Relaxed structures: La2Ru3CoGa4

In La2Ru3CoGa4, one Ru atom in 9 (site 2 of 3) was replaced by Cu or Ir. All runs used one cell of 30 atoms, in which the atoms and the lattice relaxed.

La2Ru3CoGa4 (C222), relaxed in r2SCAN:
{"group": "C222", "cell": {"a": 6.196, "b": 6.208, "c": 9.576}, "sites": [["Co", "2a", 0, 0, 0], ["Ga", "4k", 0.25, 0.25, 0.1088], ["Ga", "4k", 0.25, 0.25, 0.3825], ["La", "4k", 0.25, 0.25, 0.7469], ["Ru", "2b", 0, 0.5, 0], ["Ru", "2c", 0, 0.5, 0.5], ["Ru", "2d", 0, 0, 0.5]]}

La2Ru3CoGa4 (C222), relaxed in PBEsol:
{"group": "C222", "cell": {"a": 6.125, "b": 6.14, "c": 9.537}, "sites": [["Co", "2a", 0, 0, 0], ["Ga", "4k", 0.25, 0.25, 0.1111], ["Ga", "4k", 0.25, 0.25, 0.3793], ["La", "4k", 0.25, 0.25, 0.7478], ["Ru", "2b", 0, 0.5, 0], ["Ru", "2c", 0, 0.5, 0.5], ["Ru", "2d", 0, 0, 0.5]]}

La2Ru3CoGa4 (C222), relaxed in HSE06:
{"group": "C222", "cell": {"a": 6.277, "b": 6.28, "c": 9.352}, "sites": [["Co", "2a", 0, 0, 0], ["Ga", "4k", 0.25, 0.25, 0.1036], ["Ga", "4k", 0.25, 0.25, 0.388], ["La", "4k", 0.25, 0.25, 0.7439], ["Ru", "2b", 0, 0.5, 0], ["Ru", "2c", 0, 0.5, 0.5], ["Ru", "2d", 0, 0, 0.5]]}

La2Ru3CoGa4 (C222), relaxed in HSE12s:
{"group": "C222", "cell": {"a": 6.303, "b": 6.305, "c": 9.29}, "sites": [["Co", "2a", 0, 0, 0], ["Ga", "4k", 0.25, 0.25, 0.1021], ["Ga", "4k", 0.25, 0.25, 0.3898], ["La", "4k", 0.25, 0.25, 0.7441], ["Ru", "2b", 0, 0.5, 0], ["Ru", "2c", 0, 0.5, 0.5], ["Ru", "2d", 0, 0, 0.5]]}

Cu substituting for Ru (site 2 of 3) in La2Ru3CoGa4 (C222), 1 in 9, relaxed in r2SCAN:
{"group": "C222", "cell": {"a": 6.175, "b": 18.467, "c": 9.693}, "sites": [["Co", "2a", 0, 0, 0], ["Co", "4g", 0, 0.333, 0], ["Cu", "2c", 0, 0.5, 0.5], ["Ga", "4k", 0.25, 0.25, 0.11], ["Ga", "4k", 0.25, 0.25, 0.3874], ["Ga", "8l", 0.2482, 0.0824, 0.6195], ["Ga", "8l", 0.2487, 0.4169, 0.8904], ["La", "4k", 0.25, 0.25, 0.7481], ["La", "8l", 0.2469, 0.0856, 0.2452], ["Ru", "2b", 0, 0.5, 0], ["Ru", "2d", 0, 0, 0.5], ["Ru", "4g", 0, 0.1666, 0], ["Ru", "4h", 0, 0.165, 0.5], ["Ru", "4h", 0, 0.3374, 0.5]]}

Cu substituting for Ru (site 2 of 3) in La2Ru3CoGa4 (C222), 1 in 9, relaxed in PBEsol:
{"group": "C222", "cell": {"a": 6.111, "b": 18.279, "c": 9.628}, "sites": [["Co", "2a", 0, 0, 0], ["Co", "4g", 0, 0.3326, 0], ["Cu", "2c", 0, 0.5, 0.5], ["Ga", "4k", 0.25, 0.25, 0.1133], ["Ga", "4k", 0.25, 0.25, 0.3841], ["Ga", "8l", 0.2488, 0.4166, 0.8884], ["Ga", "8l", 0.2494, 0.0821, 0.6221], ["La", "4k", 0.25, 0.25, 0.7477], ["La", "8l", 0.2469, 0.0853, 0.2449], ["Ru", "2b", 0, 0.5, 0], ["Ru", "2d", 0, 0, 0.5], ["Ru", "4g", 0, 0.1669, 0], ["Ru", "4h", 0, 0.1648, 0.5], ["Ru", "4h", 0, 0.3371, 0.5]]}

Cu substituting for Ru (site 2 of 3) in La2Ru3CoGa4 (C222), 1 in 9, relaxed in HSE06:
{"group": "C222", "cell": {"a": 6.252, "b": 18.648, "c": 9.503}, "sites": [["Co", "2a", 0, 0, 0], ["Co", "4g", 0, 0.3334, 0], ["Cu", "2c", 0, 0.5, 0.5], ["Ga", "4k", 0.25, 0.25, 0.1039], ["Ga", "4k", 0.25, 0.25, 0.3907], ["Ga", "8l", 0.2458, 0.0831, 0.6154], ["Ga", "8l", 0.2483, 0.4173, 0.8941], ["La", "4k", 0.25, 0.25, 0.7458], ["La", "8l", 0.2446, 0.0863, 0.2462], ["Ru", "2b", 0, 0.5, 0], ["Ru", "2d", 0, 0, 0.5], ["Ru", "4g", 0, 0.166, 0], ["Ru", "4h", 0, 0.1658, 0.5], ["Ru", "4h", 0, 0.3372, 0.5]]}

Cu substituting for Ru (site 2 of 3) in La2Ru3CoGa4 (C222), 1 in 9, relaxed in HSE12s:
{"group": "C222", "cell": {"a": 6.286, "b": 18.744, "c": 9.417}, "sites": [["Co", "2a", 0, 0, 0], ["Co", "4g", 0, 0.3335, 0], ["Cu", "2c", 0, 0.5, 0.5], ["Ga", "4k", 0.25, 0.25, 0.1018], ["Ga", "4k", 0.25, 0.25, 0.3917], ["Ga", "8l", 0.2449, 0.0835, 0.6137], ["Ga", "8l", 0.2481, 0.4174, 0.8954], ["La", "4k", 0.25, 0.25, 0.7457], ["La", "8l", 0.2435, 0.0866, 0.2463], ["Ru", "2b", 0, 0.5, 0], ["Ru", "2d", 0, 0, 0.5], ["Ru", "4g", 0, 0.1659, 0], ["Ru", "4h", 0, 0.1661, 0.5], ["Ru", "4h", 0, 0.3369, 0.5]]}

Ir substituting for Ru (site 2 of 3) in La2Ru3CoGa4 (C222), 1 in 9, relaxed in r2SCAN:
{"group": "C222", "cell": {"a": 6.203, "b": 18.593, "c": 9.587}, "sites": [["Co", "2a", 0, 0, 0], ["Co", "4g", 0, 0.3332, 0], ["Ga", "4k", 0.25, 0.25, 0.109], ["Ga", "4k", 0.25, 0.25, 0.3838], ["Ga", "8l", 0.2476, 0.0838, 0.6181], ["Ga", "8l", 0.2498, 0.4167, 0.8911], ["Ir", "2c", 0, 0.5, 0.5], ["La", "4k", 0.25, 0.25, 0.7466], ["La", "8l", 0.2493, 0.0839, 0.2516], ["Ru", "2b", 0, 0.5, 0], ["Ru", "2d", 0, 0, 0.5], ["Ru", "4g", 0, 0.1667, 0], ["Ru", "4h", 0, 0.1668, 0.5], ["Ru", "4h", 0, 0.3343, 0.5]]}

Ir substituting for Ru (site 2 of 3) in La2Ru3CoGa4 (C222), 1 in 9, relaxed in PBEsol:
{"group": "C222", "cell": {"a": 6.138, "b": 18.39, "c": 9.54}, "sites": [["Co", "2a", 0, 0, 0], ["Co", "4g", 0, 0.3332, 0], ["Ga", "4k", 0.25, 0.25, 0.1113], ["Ga", "4k", 0.25, 0.25, 0.3805], ["Ga", "8l", 0.2477, 0.0838, 0.6211], ["Ga", "8l", 0.2498, 0.4167, 0.889], ["Ir", "2c", 0, 0.5, 0.5], ["La", "4k", 0.25, 0.25, 0.7474], ["La", "8l", 0.2494, 0.0838, 0.251], ["Ru", "2b", 0, 0.5, 0], ["Ru", "2d", 0, 0, 0.5], ["Ru", "4g", 0, 0.1668, 0], ["Ru", "4h", 0, 0.1669, 0.5], ["Ru", "4h", 0, 0.3342, 0.5]]}

Ir substituting for Ru (site 2 of 3) in La2Ru3CoGa4 (C222), 1 in 9, relaxed in HSE06:
{"group": "C222", "cell": {"a": 6.258, "b": 18.776, "c": 9.409}, "sites": [["Co", "2a", 0, 0, 0], ["Co", "4g", 0, 0.3331, 0], ["Ga", "4k", 0.25, 0.25, 0.1047], ["Ga", "4k", 0.25, 0.25, 0.3887], ["Ga", "8l", 0.247, 0.0838, 0.6148], ["Ga", "8l", 0.2498, 0.4167, 0.8957], ["Ir", "2c", 0, 0.5, 0.5], ["La", "4k", 0.25, 0.25, 0.7446], ["La", "8l", 0.2488, 0.0842, 0.2533], ["Ru", "2b", 0, 0.5, 0], ["Ru", "2d", 0, 0, 0.5], ["Ru", "4g", 0, 0.1669, 0], ["Ru", "4h", 0, 0.1666, 0.5], ["Ru", "4h", 0, 0.3348, 0.5]]}

Ir substituting for Ru (site 2 of 3) in La2Ru3CoGa4 (C222), 1 in 9, relaxed in HSE12s:
{"group": "C222", "cell": {"a": 6.287, "b": 18.865, "c": 9.332}, "sites": [["Co", "2a", 0, 0, 0], ["Co", "4g", 0, 0.3332, 0], ["Ga", "4k", 0.25, 0.25, 0.1025], ["Ga", "4k", 0.25, 0.25, 0.3902], ["Ga", "8l", 0.2469, 0.0839, 0.6129], ["Ga", "8l", 0.2497, 0.4168, 0.8972], ["Ir", "2c", 0, 0.5, 0.5], ["La", "4k", 0.25, 0.25, 0.7451], ["La", "8l", 0.2485, 0.0843, 0.2535], ["Ru", "2b", 0, 0.5, 0], ["Ru", "2d", 0, 0, 0.5], ["Ru", "4g", 0, 0.1667, 0], ["Ru", "4h", 0, 0.1668, 0.5], ["Ru", "4h", 0, 0.3347, 0.5]]}
